Relaxed crystal structures

Fe3CoB4 (Amm2), relaxed in r2SCAN:
{"group": "Amm2", "cell": {"a": 5.829, "b": 2.924, "c": 7.494}, "sites": [["Co", "2a", 0, 0, 0.1457], ["Fe", "2b", 0.5, 0, 0.1541], ["Fe", "4c", 0.2556, 0, 0.861], ["B", "2a", 0, 0, 0.4327], ["B", "2b", 0.5, 0, 0.4431], ["B", "4c", 0.2447, 0, 0.5745]]}
